Relaxed point defects in NSrCaF2K (P21/m)

Each is one defect in a periodic cell, named by the atoms that it adds and removes. Nearby atoms may have rearranged, and its site needn't be the most stable one. Unless it was free, the lattice is the bulk crystal's, which may come from another functional.

Ca in place of one K atom (Ca9F16K7N8Sr8, charge +1), relaxed in r2SCAN:
48
Lattice="6.351 -7.3181 0.015 -6.351 -7.3181 -0.015 6.3613 0 -9.0713" pbc="T T T"
N 8.008 -11.906 -9.066
N 4.716 -10.061 -9.069
N 1.657 -8.22 -9.075
N 4.718 -2.75 -9.067
N 4.729 -6.404 -9.019
N 11.067 -6.407 -9.042
Ca 3.704 -11.887 -7.846
Ca 3.727 -8.246 -7.817
Ca 10.052 -8.243 -7.832
Ca 3.725 -4.563 -7.818
Sr 6.897 -10.083 -7.7
Sr 0.497 -6.401 -7.706
Sr 6.933 -6.404 -7.728
Sr 6.896 -2.73 -7.702
F 2.713 -10.06 -6.167
F 9.064 -6.405 -6.162
F 2.714 -2.748 -6.166
F 5.785 -11.886 -6.074
F -0.569 -8.246 -6.094
F 2.919 -6.405 -6
F 5.662 -8.044 -5.94
F 5.66 -4.766 -5.94
K 1.633 -11.897 -4.572
K 7.987 -8.227 -4.552
Ca 4.737 -6.407 -4.609
K 4.741 -10.09 -4.496
K 1.607 -8.245 -4.549
K -1.621 -6.409 -4.523
K 1.614 -4.567 -4.547
K 4.742 -2.722 -4.496
F 6.574 -6.403 -3.251
F 3.838 -7.954 -3.181
F 3.843 -4.861 -3.178
F 0.617 -10.083 -2.971
F 0.581 -6.404 -2.989
F 0.619 -2.727 -2.972
F 3.62 -11.907 -2.877
F -2.727 -8.231 -2.888
Sr -0.537 -11.908 -1.377
Sr -0.506 -8.233 -1.377
Sr 5.815 -8.226 -1.366
Sr -0.508 -4.575 -1.378
Ca 2.669 -6.405 -1.253
Ca 2.638 -10.137 -1.214
Ca -3.625 -6.406 -1.186
Ca 2.63 -2.673 -1.211
N 1.662 -8.25 -0.042
N 1.664 -4.562 -0.04
